Relaxed structures from a DFT study of N on O's site in a stack of amorphous Al2O3 between W(110) electrodes with 6.2 more O per nm²

They can include metastable forms and reference structures, such as a clean host or a free molecule. Learned potentials proposed many of the starting structures, and made any amorphous part.

A periodic cell (Al66O113W80), relaxed in HSE06:
259
Lattice="10.3903 0 0 -0.9665 10.9352 0 0.2203 -0.4904 27.9733" pbc="T T T"
W 0.688 0.316 0.002
W 5.247 7.027 0.041
W 5.09 9.662 0.014
W 3.196 2.292 0.134
W 0.565 2.913 0.075
W 5.712 4.225 0.086
W 2.711 7.695 0.074
W 6.584 8.053 2.142
W 9 10.122 2.133
W 6.322 10.775 2.149
W 4.657 0.537 2.208
W 2.009 1.228 2.229
W 9.7 1.935 2.182
W 7.086 2.584 2.215
W 4.389 3.288 2.234
W 1.727 3.99 2.192
W 9.465 4.671 2.168
W 6.822 5.313 2.181
W 4.151 6.004 2.249
W 1.492 6.713 2.19
W 9.253 7.393 2.163
W 3.913 8.748 2.25
W 1.266 9.447 2.167
W 0.765 0.195 4.424
W 8.504 0.885 4.432
W 0.526 2.936 4.447
W 8.247 3.624 4.438
W 0.277 5.663 4.422
W 8.019 6.341 4.403
W 5.368 7.014 4.434
W 2.685 7.725 4.447
W 0.032 8.409 4.405
W 7.772 9.087 4.384
W 5.116 9.763 4.426
W 5.838 1.57 4.458
W 3.185 2.242 4.462
W 5.614 4.289 4.472
W 2.952 4.975 4.463
W 2.442 10.463 4.462
W 7.274 -0.117 6.633
W 1.498 6.663 6.642
W 9.236 7.366 6.596
W 6.555 8.059 6.596
W 3.886 8.751 6.642
W 8.968 10.133 6.638
W 4.643 0.541 6.726
W 1.974 1.217 6.748
W 9.681 1.919 6.684
W 7.061 2.611 6.726
W 4.398 3.271 6.736
W 1.709 3.955 6.689
W 9.474 4.636 6.691
W 6.832 5.318 6.709
W 4.151 5.998 6.703
W 1.264 9.436 6.696
W -0.058 8.307 8.696
W 7.81 9.105 8.709
W 3.16 2.239 8.829
W 7.983 6.424 8.82
W 5.376 7.197 8.771
W 5.258 9.766 8.778
W 8.446 0.957 8.905
W 2.915 4.918 8.9
W 0.177 5.729 8.892
W 2.621 7.644 8.896
W 0.681 0.219 8.965
W 5.773 1.593 8.95
W 0.455 2.858 8.982
W 8.245 3.68 9.024
W 5.654 4.255 9.014
W 2.42 10.275 8.995
O 9.326 9.416 10.134
O 2.044 3.415 10.237
O 1.83 6.069 10.155
O 6.759 0.427 10.27
O 10.055 4.188 10.342
O 6.579 6.287 10.271
O 2.057 -0.082 10.384
O 4.256 1.316 10.444
O 9.983 1.306 10.409
O 4.269 4.671 10.385
O 7.027 3.626 10.613
O 2.635 8.902 10.721
Al 4.322 8.268 10.959
Al 1.034 4.254 11.642
Al 1.165 9.712 11.738
Al 8.704 9.461 11.81
Al 6.824 -0.123 11.948
Al 4.229 5.129 12.031
Al 6.731 6.682 12.084
O 4.847 6.814 12.064
O 8.228 7.794 12.06
Al 4.068 1.097 12.212
O 5.175 9.215 12.198
O 7.551 10.699 12.188
Al 9.821 1.195 12.373
Al 7.233 3.71 12.461
O 0.34 5.685 12.527
O -0.391 10.446 12.487
O 0.734 2.651 12.56
O 7.885 5.367 12.58
O 5.439 4.098 12.731
O 2.635 5.138 12.73
O 8.361 2.323 12.797
Al 9.243 6.486 12.777
O 1.026 8.243 12.764
O 2.306 10.567 12.823
O 5.681 0.789 12.991
O 3.51 2.464 13.216
Al 1.789 6.685 13.192
Al 4.957 8.181 13.687
O 3.215 7.876 13.814
Al 1.86 2.448 13.86
O 6.375 7.109 13.937
Al 2.087 9.292 14.108
O 9.72 0.862 14.34
Al 4.969 3.246 14.255
O 9.228 7.082 14.448
O 6.897 3.412 14.457
Al 8.272 1.919 14.593
Al 5.49 0.161 14.74
O 5.354 9.518 14.815
O 1.913 1.049 14.966
O 1.463 6.484 15.058
O 0.515 9.258 15.097
Al 0.555 -0.112 15.151
O 1.497 3.643 15.155
Al 7.616 7.081 15.174
O 4.157 4.468 15.333
O 4.643 1.709 15.38
O 2.986 10.14 15.399
O 7.017 0.988 15.503
Al 2.459 5.079 15.553
Al 0.115 7.588 15.569
O 9.01 3.06 15.879
Al 7.554 4.097 15.999
O 7.392 8.543 16.072
O 7.892 5.764 16.316
Al 2.916 1.556 16.364
Al 0.268 3.359 16.487
Al 5.835 9.328 16.556
Al 5.956 1.719 16.81
O 6.168 3.52 16.867
O 9.437 10.537 16.922
O 9.627 7.694 17.144
O 4.491 8.227 17.058
Al 3.114 9.58 17.098
O 1.203 2.05 17.247
Al 4.564 4.307 17.18
O 5.54 -0.227 17.322
O 0.186 4.931 17.304
O 2.823 5.021 17.295
Al 8.42 9.107 17.395
O 4.048 2.499 17.546
O 2.873 0.271 17.71
Al 9.106 5.99 17.915
O 2.091 8.477 17.979
O 6.848 9.772 18.068
Al 1.055 0.415 18.152
O 5.301 5.692 18.169
O 6.843 1.541 18.351
Al 4.275 7.143 18.416
O 8.15 4.437 18.576
Al 1.59 5.352 18.571
Al 6.566 -0.109 18.947
Al 3.804 1.369 18.882
O 7.909 6.847 19.109
Al 7.619 2.859 19.241
O 0.276 6.486 19.219
Al 6.686 5.345 19.298
Al 0.942 8.199 19.251
O 2.974 6.36 19.42
O -0.046 9.694 19.398
O 4.699 0.187 19.781
O 1.081 1.187 19.783
O 6.077 3.639 19.803
O 1.073 4.199 19.848
O 4.702 8.189 19.871
O 3.423 2.587 20.081
O 8.699 1.917 20.167
Al 1.689 2.695 20.449
O 6.172 10.557 20.641
Al -0.061 5.374 20.832
Al 3.333 7.398 20.807
Al 0.97 -0.233 20.901
Al 7.918 7.138 20.896
O 1.735 8.196 20.931
O 6.515 6.034 21.001
Al 4.895 3.238 21.079
Al 5.544 8.983 21.292
Al 8.372 0.737 21.357
Al 4.174 0.179 21.512
O 9.077 4.387 21.491
O 9.575 7.002 21.451
O 9.834 -0.258 21.795
O 3.984 4.626 21.808
O 2.381 0.249 21.905
O 7.223 8.486 21.853
O 4.898 1.709 22.038
O 1.273 5.742 21.986
O 4.038 9.658 22.12
O 1.701 2.876 22.214
O 4.4 7.233 22.244
Al 0.776 7.484 22.33
O 6.245 3.831 22.371
Al 5.435 5.615 22.398
Al 8.014 3.567 22.513
Al 2.376 4.508 22.535
O 7.686 1.783 22.643
Al 8.513 9.211 23.1
O -0.057 8.801 23.185
Al 6.028 2.121 23.357
Al 1.582 1.463 23.465
Al 3.69 8.51 23.538
O 2.195 7.383 23.702
O 5.947 5.925 24.077
O 0.065 2.233 24.241
O 7.652 10.482 24.166
O 5.792 0.574 24.296
O 3.146 1.748 24.312
O 8.082 3.863 24.299
O 2.632 4.656 24.264
O 8.198 7.849 24.34
O 5.356 8.716 24.368
O 2.612 9.77 24.413
O 1.01 0.025 24.462
O 5.349 3.219 24.666
O -0.059 5.409 24.674
Al 0.851 9.342 24.753
Al 4.141 0.412 24.928
Al 1.607 6.146 24.93
Al 6.567 7.38 24.924
Al 6.021 10.337 24.852
Al 3.609 3.354 25.013
Al 9.745 3.704 24.951
Al 9.814 0.641 25.116
Al 6.556 4.549 25.221
Al 9.261 6.781 25.398
O 0.47 7.665 25.553
O 7.691 5.917 25.858
O 8.702 1.624 26.193
O 6.92 -0.292 26.627
O 2.827 3.095 26.563
O 5.152 4.945 26.565
O 2.202 5.818 26.61
O 6.373 7.99 26.647
O 1.066 9.73 26.641
O 8.815 10.251 26.566
O 4.308 0.562 26.677
O 10.225 3.651 26.692
W 8.393 2.985 27.844
W 0.28 7.923 27.752
W 8.665 0.413 27.873
W 3.243 4.538 27.939
W 8.248 5.843 27.898
W 8.152 8.493 27.915
W 5.972 1.068 27.962
W 0.436 5.284 27.97
W 2.677 9.835 27.96
